Relaxed structures from a DFT study of Sb on B's site at the intrinsic stacking fault on (111) in BN (F-43m)

They can include metastable forms and reference structures, such as a clean host or a free molecule. Learned potentials proposed many of the starting structures, and made any amorphous part.

A guest at one site (B131N132Sb), relaxed in r2SCAN:
264
Lattice="7.6573 -4.4209 0 0 8.8419 0 0 0 22.9619" pbc="T T T"
Sb 7.427 4.288 0.09
N 6.39 -2.216 1.548
N 1.276 6.641 1.548
N 3.832 -2.203 1.551
N 2.577 0.007 1.567
N 5.112 0.001 1.555
N 1.294 2.228 1.567
N 3.841 2.217 1.554
N 6.391 2.189 1.574
N 0.008 4.419 1.551
N 2.557 4.426 1.555
N 5.092 4.44 1.574
N 0.122 0.07 1.977
B 5.105 -2.941 2.083
B 3.847 -0.734 2.082
B 6.39 -0.733 2.077
B 2.572 1.485 2.086
B 5.115 1.469 2.089
B 1.288 3.698 2.082
B 3.829 3.695 2.089
B 6.377 3.681 2.148
B 0.006 5.892 2.083
B 2.561 5.9 2.077
B 1.349 -0.728 2.201
B 0.044 1.532 2.201
N 6.392 -0.725 3.65
N 2.568 5.898 3.65
N 5.116 -2.939 3.652
N 1.332 -0.757 3.731
N 3.846 -0.735 3.654
N 0.011 1.531 3.731
N 2.563 1.48 3.654
N 5.111 1.478 3.654
N 1.287 3.698 3.654
N 3.835 3.687 3.654
N 6.373 3.679 3.702
N 0.013 5.9 3.652
B 6.386 -3.668 4.2
B 2.585 -1.482 4.208
B 5.12 -1.466 4.172
B 1.297 0.749 4.209
B 3.84 0.74 4.174
B 6.389 0.745 4.17
B 5.106 2.948 4.193
B 0.009 2.979 4.208
B 2.561 2.955 4.174
B 1.29 5.167 4.172
B 3.84 5.161 4.17
B 0.016 7.364 4.2
N 5.118 -1.468 5.737
N 3.838 0.74 5.737
N 6.39 0.744 5.735
N 5.107 2.948 5.747
N 2.56 2.953 5.737
N 1.288 5.166 5.737
N 3.84 5.161 5.735
N 6.388 -3.676 5.75
N 2.577 -1.477 5.757
N 1.291 0.745 5.755
N 0.01 2.97 5.757
N 0.011 7.37 5.75
B 3.845 -2.209 6.263
B 6.39 -2.2 6.264
B 0.009 0.005 6.264
B 2.567 0.002 6.265
B 5.115 0.005 6.254
B 1.286 2.222 6.265
B 3.834 2.213 6.259
B 6.387 2.214 6.261
B 0.009 4.434 6.263
B 2.562 4.427 6.254
B 5.111 4.424 6.261
B 1.29 6.634 6.264
N 3.84 -2.209 7.82
N 6.388 -2.205 7.819
N 0.007 0.004 7.819
N 2.562 0.003 7.82
N 5.112 0.004 7.814
N 1.284 2.217 7.82
N 3.833 2.213 7.817
N 6.387 2.214 7.818
N 0.007 4.43 7.82
N 2.56 4.425 7.814
N 5.111 4.424 7.818
N 1.285 6.634 7.819
B 5.112 -2.945 8.336
B 1.284 -0.734 8.335
B 3.837 -0.735 8.335
B 6.387 -0.731 8.334
B 0.006 1.478 8.335
B 2.559 1.477 8.336
B 5.11 1.476 8.333
B 1.283 3.69 8.335
B 3.834 3.687 8.333
B 6.386 3.687 8.334
B 0.006 5.899 8.336
B 2.561 5.897 8.334
N 5.109 -2.946 9.892
N 1.28 -0.735 9.891
N 3.833 -0.735 9.891
N 6.385 -0.734 9.891
N 0.004 1.476 9.891
N 2.556 1.476 9.892
N 5.108 1.475 9.89
N 1.28 3.687 9.891
N 3.832 3.686 9.89
N 6.385 3.686 9.891
N 0.004 5.898 9.892
N 2.557 5.896 9.891
B 6.384 -3.683 10.413
B 2.556 -1.472 10.412
B 5.108 -1.472 10.413
B 1.279 0.738 10.413
B 3.832 0.738 10.413
B 6.384 0.739 10.413
B 0.003 2.949 10.412
B 2.555 2.949 10.413
B 5.107 2.949 10.412
B 1.279 5.16 10.413
B 3.832 5.159 10.413
B 0.003 7.37 10.413
N 6.381 -3.685 11.982
N 2.553 -1.474 11.981
N 5.105 -1.474 11.982
N 1.276 0.737 11.981
N 3.829 0.737 11.981
N 6.381 0.737 11.982
N 0 2.947 11.981
N 2.553 2.947 11.981
N 5.105 2.947 11.981
N 1.276 5.158 11.982
N 3.829 5.157 11.982
N 0 7.368 11.982
B 3.828 -0.737 12.506
B 6.38 -0.737 12.506
B -0.001 1.473 12.506
B 2.552 1.473 12.506
B 5.104 1.473 12.506
B 1.276 3.683 12.506
B 3.828 3.683 12.506
B 6.38 3.683 12.506
B -0.001 5.894 12.507
B 2.552 5.894 12.506
B 5.104 5.894 12.507
B 1.275 8.105 12.506
N 7.654 -2.951 14.073
N 3.825 -0.738 14.074
N 6.378 -0.739 14.074
N 2.549 1.471 14.075
N 5.101 1.471 14.075
N 7.654 1.471 14.075
N 1.273 3.681 14.074
N 3.825 3.682 14.075
N 6.377 3.682 14.075
N 2.549 5.893 14.074
N 5.101 5.892 14.075
N 1.272 8.103 14.073
B 5.101 -1.476 14.594
B 7.653 -1.478 14.592
B 1.272 0.734 14.594
B 3.825 0.735 14.595
B 6.377 0.734 14.595
B 2.549 2.945 14.595
B 5.101 2.945 14.595
B 7.652 2.945 14.595
B 1.273 5.155 14.594
B 3.824 5.155 14.595
B 6.377 5.155 14.595
B 2.547 7.367 14.592
N 5.097 -1.476 16.149
N 7.651 -1.482 16.145
N 1.27 5.152 16.149
N 2.543 7.367 16.145
N 1.269 0.733 16.15
N 3.823 0.734 16.152
N 6.374 0.731 16.151
N 2.547 2.943 16.152
N 5.098 2.943 16.15
N 7.65 2.943 16.151
N 3.821 5.154 16.151
N 6.374 5.153 16.151
B 6.373 -2.215 16.665
B 2.545 -0.003 16.666
B 5.098 -0.004 16.669
B 7.651 -0.013 16.662
B 1.271 2.205 16.666
B 3.823 2.207 16.67
B 6.372 2.206 16.669
B 2.546 4.417 16.669
B 5.097 4.415 16.669
B 7.649 4.416 16.669
B 1.269 6.627 16.665
B 3.815 6.632 16.662
N 6.368 -2.216 18.22
N 2.544 -0.002 18.224
N 5.096 -0.005 18.23
N 7.649 -0.022 18.211
N 1.271 2.204 18.224
N 3.823 2.207 18.23
N 6.371 2.202 18.226
N 2.543 4.415 18.23
N 5.093 4.416 18.226
N 7.649 4.416 18.23
N 1.265 6.623 18.22
N 3.805 6.635 18.211
B 7.651 -2.949 18.739
B 3.815 -0.736 18.743
B 6.37 -0.749 18.743
B 7.646 1.44 18.719
B 2.55 1.472 18.742
B 1.27 3.672 18.743
B 2.537 5.891 18.743
B 5.07 5.901 18.719
B 1.271 8.1 18.739
B 5.098 1.468 18.751
B 3.82 3.681 18.751
B 6.371 3.678 18.75
N 7.647 1.41 20.245
N 5.045 5.917 20.245
N 7.649 -2.942 20.298
N 6.366 -0.751 20.31
N 3.812 -0.73 20.309
N 2.554 1.474 20.301
N 5.098 1.466 20.316
N 1.273 3.666 20.309
N 3.819 3.682 20.316
N 6.374 3.68 20.32
N 2.533 5.888 20.31
N 1.277 8.095 20.298
B 6.313 -3.616 20.751
B 5.074 -1.461 20.824
B 7.65 -1.477 20.834
B 1.287 0.743 20.807
B 3.824 0.738 20.839
B 6.368 0.712 20.826
B 2.552 2.942 20.839
B 5.093 2.94 20.839
B 1.272 5.124 20.824
B 3.801 5.159 20.826
B 0.025 7.275 20.751
B 2.546 7.363 20.834
N 6.126 -3.416 22.208
N 0.105 7.013 22.208
N 7.654 -1.469 22.407
N 5.052 -1.412 22.411
N 3.835 0.746 22.417
N 6.362 0.695 22.409
N 1.386 0.8 22.369
N 2.563 2.948 22.417
N 5.087 2.937 22.394
N 1.303 5.081 22.411
N 3.783 5.162 22.409
N 2.555 7.363 22.407
B 3.816 -2.2 22.94
B 6.319 -2.112 22.894
B 2.589 0.001 22.945
B 5.087 0.012 22.939
B 1.296 2.242 22.945
B 3.827 2.209 22.937
B 6.37 2.159 22.928
B 0.003 4.405 22.94
B 2.554 4.398 22.939
B 5.055 4.437 22.927
B 1.331 6.528 22.894

A guest at one site (B131N132Sb), relaxed in r2SCAN:
264
Lattice="7.6573 -4.4209 0 0 8.8419 0 0 0 22.9619" pbc="T T T"
Sb 0.232 -0.133 0.089
N 7.65 -0.002 1.55
N 1.269 2.205 1.547
N 3.827 2.218 1.55
N 6.383 2.22 1.547
N 3.818 -2.204 1.553
N 6.364 -2.194 1.566
N 2.567 0.019 1.573
N 5.102 0.005 1.554
N 2.547 4.422 1.554
N 5.082 4.428 1.566
N 1.268 6.61 1.572
N 7.537 -4.351 1.976
B 5.087 -2.937 2.085
B 1.282 -0.74 2.146
B 3.829 -0.726 2.088
B 6.37 -0.723 2.081
B 2.553 1.48 2.082
B 5.098 1.479 2.076
B 7.653 1.471 2.082
B 1.268 3.688 2.076
B 3.811 3.687 2.081
B 2.544 5.889 2.088
B 7.615 -2.889 2.2
B 6.31 3.692 2.2
N 5.091 1.477 3.649
N 1.267 3.695 3.649
N 5.095 -2.941 3.653
N 7.648 -2.89 3.73
N 1.286 -0.742 3.701
N 3.823 -0.735 3.653
N 6.372 -0.723 3.653
N 2.542 1.482 3.651
N 7.646 1.479 3.651
N 3.813 3.686 3.653
N 6.327 3.664 3.73
N 2.548 5.899 3.653
B 6.362 -3.673 4.208
B 2.553 -1.474 4.192
B 5.097 -1.466 4.173
B 7.649 -1.442 4.207
B 3.818 0.739 4.169
B 6.368 0.745 4.171
B 1.273 0.752 4.199
B 5.074 2.939 4.207
B 7.642 2.943 4.199
B 2.539 2.954 4.171
B 1.269 5.166 4.169
B 3.819 5.161 4.173
N 2.552 -1.473 5.746
N 5.099 -1.468 5.736
N 1.271 0.745 5.749
N 3.819 0.74 5.734
N 6.371 0.745 5.736
N 7.648 2.948 5.749
N 2.541 2.953 5.736
N 1.269 5.165 5.734
N 3.821 5.161 5.736
N 6.368 -3.676 5.754
N 7.649 -1.452 5.756
N 5.082 2.944 5.756
B 7.65 -4.416 6.263
B 3.824 -2.208 6.258
B 6.373 -2.199 6.264
B 2.548 0.003 6.26
B 5.097 0.005 6.253
B 7.649 0.013 6.262
B 1.268 2.221 6.263
B 3.814 2.212 6.262
B 6.368 2.213 6.263
B 2.544 4.426 6.253
B 5.091 4.423 6.264
B 1.272 6.634 6.26
N 7.652 -4.417 7.818
N 3.826 -2.208 7.816
N 6.375 -2.205 7.819
N 2.548 0.003 7.817
N 5.099 0.004 7.813
N 7.652 0.009 7.819
N 1.271 2.216 7.818
N 3.818 2.211 7.819
N 6.374 2.213 7.818
N 2.547 4.425 7.813
N 5.097 4.424 7.819
N 1.272 6.634 7.817
B 5.1 -2.944 8.335
B 7.652 -2.943 8.334
B 1.272 -0.734 8.333
B 3.825 -0.734 8.332
B 6.376 -0.731 8.333
B 2.547 1.476 8.335
B 5.098 1.476 8.333
B 7.653 1.478 8.335
B 1.271 3.689 8.333
B 3.822 3.686 8.333
B 6.375 3.687 8.334
B 2.549 5.897 8.332
N 5.103 -2.946 9.89
N 7.655 -2.945 9.89
N 1.274 -0.735 9.89
N 3.827 -0.735 9.889
N 6.379 -0.734 9.89
N 2.549 1.475 9.891
N 5.102 1.475 9.89
N 7.655 1.476 9.891
N 1.274 3.687 9.89
N 3.825 3.685 9.89
N 6.378 3.686 9.89
N 2.551 5.896 9.889
B 6.379 -3.683 10.412
B 2.551 -1.473 10.411
B 5.103 -1.472 10.412
B 7.656 -1.472 10.411
B 1.275 0.738 10.412
B 3.827 0.738 10.412
B 6.379 0.739 10.412
B 2.55 2.948 10.412
B 5.103 2.948 10.411
B 7.656 2.949 10.412
B 1.275 5.159 10.412
B 3.827 5.159 10.412
N 6.382 -3.684 11.98
N 2.554 -1.474 11.98
N 5.106 -1.474 11.98
N 1.277 0.736 11.98
N 3.83 0.736 11.98
N 6.382 0.737 11.98
N 0.001 2.947 11.98
N 2.554 2.947 11.98
N 5.106 2.947 11.98
N 1.278 5.158 11.98
N 3.83 5.157 11.98
N 0.001 7.368 11.98
B 5.107 -2.948 12.505
B 1.278 -0.738 12.505
B 3.831 -0.738 12.505
B 6.383 -0.738 12.505
B 0.002 1.472 12.505
B 2.554 1.473 12.506
B 5.107 1.473 12.505
B 1.278 3.683 12.505
B 3.831 3.684 12.505
B 6.384 3.683 12.505
B 0.002 5.894 12.506
B 2.555 5.894 12.505
N 5.11 -2.95 14.074
N 1.282 -0.74 14.074
N 3.833 -0.739 14.073
N 6.385 -0.74 14.073
N 0.005 1.47 14.072
N 2.557 1.471 14.074
N 5.11 1.471 14.073
N 1.281 3.682 14.073
N 3.834 3.682 14.073
N 6.387 3.682 14.072
N 0.005 5.892 14.074
N 2.557 5.892 14.073
B 6.387 -3.687 14.593
B 2.558 -1.477 14.594
B 5.11 -1.476 14.594
B 1.282 0.733 14.594
B 3.835 0.734 14.594
B 6.386 0.733 14.593
B 0.005 2.943 14.591
B 2.558 2.945 14.593
B 5.112 2.946 14.591
B 1.282 5.155 14.594
B 3.834 5.155 14.594
B 0.006 7.365 14.594
N 6.389 -3.688 16.149
N 2.561 -1.478 16.149
N 3.838 0.733 16.15
N 6.389 0.731 16.148
N 0.007 2.939 16.144
N 2.562 2.944 16.148
N 5.116 2.946 16.144
N 1.284 5.152 16.15
N 5.112 -1.478 16.151
N 1.285 0.732 16.15
N 3.836 5.155 16.151
N 0.009 7.364 16.15
B 3.835 -2.214 16.669
B 6.388 -2.216 16.665
B 0.01 -0.005 16.668
B 2.562 -0.006 16.668
B 5.113 -0.005 16.668
B 1.285 2.206 16.664
B 3.844 2.21 16.661
B 6.39 2.205 16.664
B 0.008 4.408 16.661
B 2.561 4.417 16.668
B 5.113 4.418 16.665
B 1.286 6.627 16.668
N 3.836 -2.214 18.229
N 6.388 -2.217 18.223
N 0.01 -0.005 18.229
N 2.566 -0.005 18.225
N 5.115 -0.006 18.229
N 1.29 2.205 18.219
N 3.853 2.214 18.21
N 6.393 2.202 18.219
N 0.01 4.398 18.21
N 2.563 4.415 18.229
N 5.114 4.419 18.223
N 1.288 6.623 18.225
B 5.109 -2.949 18.741
B 1.287 -0.743 18.749
B 3.839 -0.74 18.75
B 6.389 -0.75 18.742
B 0.008 1.471 18.738
B 2.589 1.48 18.718
B 5.122 1.469 18.742
B 1.289 3.672 18.742
B 3.844 3.684 18.742
B 6.387 3.679 18.738
B 0.013 5.861 18.718
B 2.561 5.888 18.75
N 2.614 1.496 20.244
N 0.012 5.831 20.244
N 5.105 -2.947 20.3
N 6.385 -0.755 20.308
N 1.285 -0.741 20.319
N 3.84 -0.739 20.315
N 0.01 1.479 20.297
N 5.126 1.467 20.309
N 1.293 3.67 20.309
N 3.847 3.69 20.308
N 6.382 3.673 20.297
N 2.56 5.887 20.315
B 6.372 -3.679 20.806
B 2.566 -1.481 20.838
B 5.107 -1.479 20.838
B 3.858 0.738 20.825
B 6.387 0.703 20.823
B 1.346 0.805 20.75
B 0.009 2.944 20.833
B 5.112 2.942 20.833
B 7.634 2.853 20.75
B 2.585 2.96 20.823
B 1.29 5.133 20.825
B 3.835 5.159 20.838
N 1.533 1.005 22.207
N 7.554 2.592 22.207
N 6.273 -3.621 22.367
N 2.571 -1.484 22.393
N 5.095 -1.474 22.416
N 3.876 0.741 22.408
N 6.356 0.66 22.41
N 5.104 2.941 22.406
N 0.005 2.952 22.406
N 2.607 3.008 22.41
N 1.297 5.115 22.408
N 3.824 5.167 22.416
B 3.832 -2.212 22.936
B 6.363 -2.18 22.944
B 2.604 0.016 22.926
B 5.104 -0.023 22.938
B 7.656 -0.016 22.939
B 6.328 2.107 22.893
B 3.842 2.22 22.939
B 1.339 2.309 22.893
B 2.572 4.433 22.938
B 5.069 4.422 22.944
B 1.288 6.579 22.926
